Relaxed structures: C2/m NbTe2(20-1) on F-43m ZnS(100)

4 cells of NbTe2(20-1) on 10 of ZnS(100), with [010] along [01-1]; the film is strained by +3.2% and −2.5% in the plane and −0.7% along its normal. The learned potential PET-MAD placed the film on the substrate, for up to three pairs of terminations. DFT then relaxed up to 6 Å on each side of the interface, with the rest of the substrate held and the rest of the film rigid, and the same atoms of each slab alone.

The strained slab of C2/m NbTe2(20-1) alone (24 Nb and 48 Te atoms), relaxed in r2SCAN+rVV10:
72
Lattice="0 7.595 0 -18.9875 -3.7975 0 0 0 24" pbc="T T F"
Te -15.452 -0.994 6.723
Te -5.958 0.903 6.721
Te -15.454 2.804 6.725
Te -5.961 4.703 6.722
Te -18.498 -2.891 6.792
Te -9.005 -0.993 6.793
Te -18.499 0.908 6.793
Te -9.005 2.804 6.792
Te -12.251 0.91 7.163
Te -2.757 2.809 7.168
Te -12.25 4.704 7.162
Te -2.756 6.604 7.169
Nb -14.797 -2.894 8.628
Nb -5.308 -0.995 8.628
Nb -14.798 0.901 8.627
Nb -5.309 2.801 8.623
Nb -17.553 -0.99 8.7
Nb -8.06 0.908 8.7
Nb -17.551 2.807 8.702
Nb -8.059 4.698 8.701
Nb -10.849 -0.989 8.757
Nb -1.349 0.913 8.762
Nb -10.84 2.807 8.767
Nb -1.343 4.71 8.769
Te -13.377 -0.994 10.172
Te -3.883 0.904 10.167
Te -13.373 2.803 10.169
Te -3.88 4.701 10.165
Te -16.631 -2.89 10.582
Te -7.14 -0.993 10.582
Te -16.63 0.907 10.582
Te -10.154 0.906 10.638
Te -7.138 2.804 10.582
Te -0.658 2.807 10.641
Te -10.155 4.707 10.637
Te -0.658 6.608 10.642
Te -15.616 -0.989 13.448
Te -12.634 0.902 13.37
Te -6.122 0.91 13.448
Te -15.616 2.809 13.448
Te -3.14 2.801 13.37
Te -12.634 4.7 13.37
Te -6.122 4.707 13.448
Te -3.14 6.599 13.37
Te -18.912 -2.884 13.928
Te -9.419 -0.985 13.928
Te -18.912 0.914 13.928
Te -9.419 2.813 13.928
Nb -11.998 -0.997 15.251
Nb -2.505 0.902 15.251
Nb -11.998 2.801 15.251
Nb -2.505 4.699 15.251
Nb -14.703 -2.887 15.352
Nb -17.405 -0.989 15.416
Nb -5.209 -0.988 15.352
Nb -14.703 0.911 15.352
Nb -7.911 0.91 15.416
Nb -17.405 2.809 15.416
Nb -5.209 2.81 15.352
Nb -7.911 4.707 15.416
Te -10.503 0.906 16.781
Te -1.009 2.805 16.781
Te -10.503 4.703 16.781
Te -1.009 6.602 16.781
Te -16.793 -2.884 17.31
Te -13.748 -0.988 17.262
Te -7.299 -0.985 17.31
Te -16.793 0.913 17.31
Te -4.255 0.911 17.262
Te -13.748 2.81 17.262
Te -7.299 2.812 17.31
Te -4.255 4.708 17.262

The interface (24 Nb, 70 S, 48 Te and 70 Zn atoms), relaxed in r2SCAN+rVV10:
212
Lattice="0 7.595 0 -18.9875 -3.7975 0 0 0 46.08" pbc="T T F"
S -11.397 -1.899 6.696
S -15.195 1.899 6.696
S -7.6 1.899 6.696
S -0.004 1.899 6.696
S -3.802 5.696 6.696
Zn -11.395 -0.449 8.303
Zn -3.8 -0.449 8.303
Zn -15.194 0.452 8.305
Zn -7.599 0.452 8.305
Zn -0.004 0.452 8.305
Zn -15.192 3.349 8.303
Zn -7.597 3.349 8.303
Zn -0.002 3.349 8.303
Zn -11.396 4.25 8.305
Zn -3.801 4.25 8.305
S -17.095 0.003 9.568
S -13.294 0.003 9.567
S -9.5 0.003 9.568
S -5.699 0.003 9.567
S -1.905 0.003 9.568
S -17.091 3.801 9.567
S -13.297 3.801 9.568
S -9.496 3.8 9.567
S -5.702 3.801 9.568
S -1.902 3.801 9.567
Zn -17.066 -1.896 10.921
Zn -13.32 -1.896 10.923
Zn -17.117 1.902 10.923
Zn -13.268 1.902 10.921
Zn -9.522 1.902 10.923
Zn -5.673 1.902 10.921
Zn -1.927 1.902 10.923
Zn -9.471 5.699 10.921
Zn -5.725 5.699 10.923
Zn -1.876 5.699 10.921
S -11.395 -1.899 12.249
S -15.193 1.899 12.249
S -7.598 1.899 12.249
S -0.003 1.899 12.249
S -3.8 5.696 12.249
S -15.193 -1.898 12.278
S -11.395 1.899 12.278
S -3.8 1.899 12.278
S -7.598 5.697 12.278
S -0.003 5.697 12.278
Zn -15.19 0 13.604
Zn -11.393 0 13.604
Zn -7.595 0 13.604
Zn -3.797 0 13.604
Zn 0 0 13.604
Zn -15.19 3.798 13.604
Zn -11.393 3.797 13.604
Zn -7.595 3.797 13.604
Zn -3.797 3.797 13.604
Zn 0 3.798 13.604
S -17.089 0 14.947
S -13.291 0 14.947
S -9.494 0 14.947
S -5.696 0 14.947
S -1.899 0 14.947
S -17.089 3.798 14.947
S -13.291 3.798 14.947
S -9.494 3.798 14.947
S -5.696 3.798 14.947
S -1.899 3.797 14.947
Zn -17.089 -1.899 16.289
Zn -13.291 -1.899 16.289
Zn -9.494 -1.899 16.289
Zn -17.089 1.899 16.289
Zn -13.291 1.899 16.289
Zn -9.494 1.899 16.289
Zn -5.696 1.899 16.289
Zn -1.899 1.899 16.289
Zn -5.696 5.696 16.289
Zn -1.899 5.696 16.289
S -15.19 -1.899 17.632
S -11.393 -1.899 17.632
S -15.19 1.899 17.632
S -11.393 1.899 17.632
S -7.595 1.899 17.632
S -3.797 1.899 17.632
S 0 1.899 17.632
S -7.595 5.696 17.632
S -3.797 5.696 17.632
S 0 5.696 17.632
Zn -15.19 0 18.974
Zn -11.393 0 18.974
Zn -7.595 0 18.974
Zn -3.797 0 18.974
Zn 0 0 18.974
Zn -15.19 3.798 18.974
Zn -11.393 3.797 18.974
Zn -7.595 3.797 18.974
Zn -3.797 3.797 18.974
Zn 0 3.798 18.974
S -17.089 0.006 20.307
S -13.292 0.009 20.329
S -9.494 0.008 20.308
S -5.695 0.001 20.326
S -1.898 -0.003 20.306
S -17.09 3.798 20.333
S -13.292 3.797 20.31
S -9.494 3.797 20.332
S -5.697 3.792 20.304
S -1.898 3.797 20.317
Zn -1.902 1.879 21.648
Zn -5.69 5.669 21.65
Zn -17.086 -1.868 21.66
Zn -13.295 -1.916 21.655
Zn -9.5 -1.868 21.658
Zn -17.082 1.875 21.669
Zn -13.292 1.928 21.674
Zn -9.498 1.876 21.672
Zn -5.703 1.921 21.661
Zn -1.884 5.713 21.651
S -15.187 -1.899 23.017
S -11.401 -1.883 23.014
S -18.984 1.902 23.027
S -15.19 1.89 23.038
S -11.394 1.898 23.038
S -7.595 1.901 23.033
S -3.797 1.892 23.005
S -0.009 1.92 23.001
S -7.59 5.709 22.996
S -3.782 5.67 22.994
Zn -4.223 -0.019 24.249
Zn -14.731 -0.021 24.309
Zn -11.865 -0.005 24.311
Zn -7.11 -0.003 24.282
Zn -18.547 3.821 24.264
Zn -15.655 3.793 24.285
Zn -10.939 3.811 24.276
Zn -8.046 3.82 24.271
Zn -3.346 3.785 24.291
Zn -0.467 3.802 24.302
S -5.647 -0.085 25.883
S -13.299 0.007 25.943
S -1.914 3.759 25.922
S -17.113 3.896 25.89
S -9.489 3.899 25.887
Te -16.164 -1.286 29.038
Te -9.732 -1.263 29.14
Te -6.72 0.641 29.105
Te -0.248 0.623 29.079
Te -16.15 2.498 29.058
Te -6.686 4.426 29.058
Te -0.223 4.425 29.097
Te -9.732 2.509 29.182
Te -3.505 2.515 29.399
Te -3.508 6.327 29.399
Te -12.97 4.425 29.532
Te -12.98 0.625 29.571
Nb -18.279 -1.277 30.998
Nb -15.551 0.599 30.97
Nb -2.111 0.632 31.03
Nb -18.288 2.527 30.997
Nb -5.997 2.542 30.979
Nb -15.544 4.404 30.955
Nb -8.769 4.444 31.045
Nb -2.147 4.429 31.001
Nb -6.011 6.314 30.964
Nb -11.545 -1.27 31.135
Nb -8.776 0.607 31.083
Nb -11.568 2.529 31.14
Te -14.104 -1.289 32.5
Te -4.6 0.626 32.515
Te -14.121 2.512 32.516
Te -4.612 4.433 32.538
Te -17.385 -3.174 32.902
Te -7.844 -1.278 32.937
Te -17.403 0.622 32.907
Te -7.847 2.532 32.926
Te -1.41 2.532 32.893
Te -1.408 6.319 32.894
Te -10.872 0.627 33.018
Te -10.864 4.427 33.005
Te -13.342 0.626 35.703
Te -3.848 2.524 35.703
Te -13.342 4.423 35.703
Te -3.848 6.322 35.703
Te -16.324 -1.266 35.782
Te -6.83 0.633 35.782
Te -16.324 2.532 35.782
Te -6.83 4.431 35.782
Te -10.127 -1.262 36.261
Te -0.633 0.637 36.261
Te -10.127 2.536 36.261
Te -0.633 4.434 36.261
Nb -12.707 -1.274 37.584
Nb -3.213 0.625 37.584
Nb -12.707 2.524 37.584
Nb -3.213 4.423 37.584
Nb -18.113 -1.266 37.749
Nb -15.412 0.634 37.685
Nb -8.62 0.633 37.749
Nb -18.113 2.532 37.749
Nb -5.918 2.533 37.685
Nb -15.412 4.432 37.685
Nb -8.62 4.431 37.749
Nb -5.918 6.33 37.685
Te -11.211 0.629 39.115
Te -1.718 2.528 39.115
Te -11.211 4.427 39.115
Te -1.718 6.325 39.115
Te -17.501 -3.161 39.644
Te -14.457 -1.264 39.595
Te -8.008 -1.262 39.644
Te -17.501 0.637 39.644
Te -4.963 0.634 39.595
Te -14.457 2.533 39.595
Te -8.008 2.535 39.644
Te -4.963 4.432 39.595
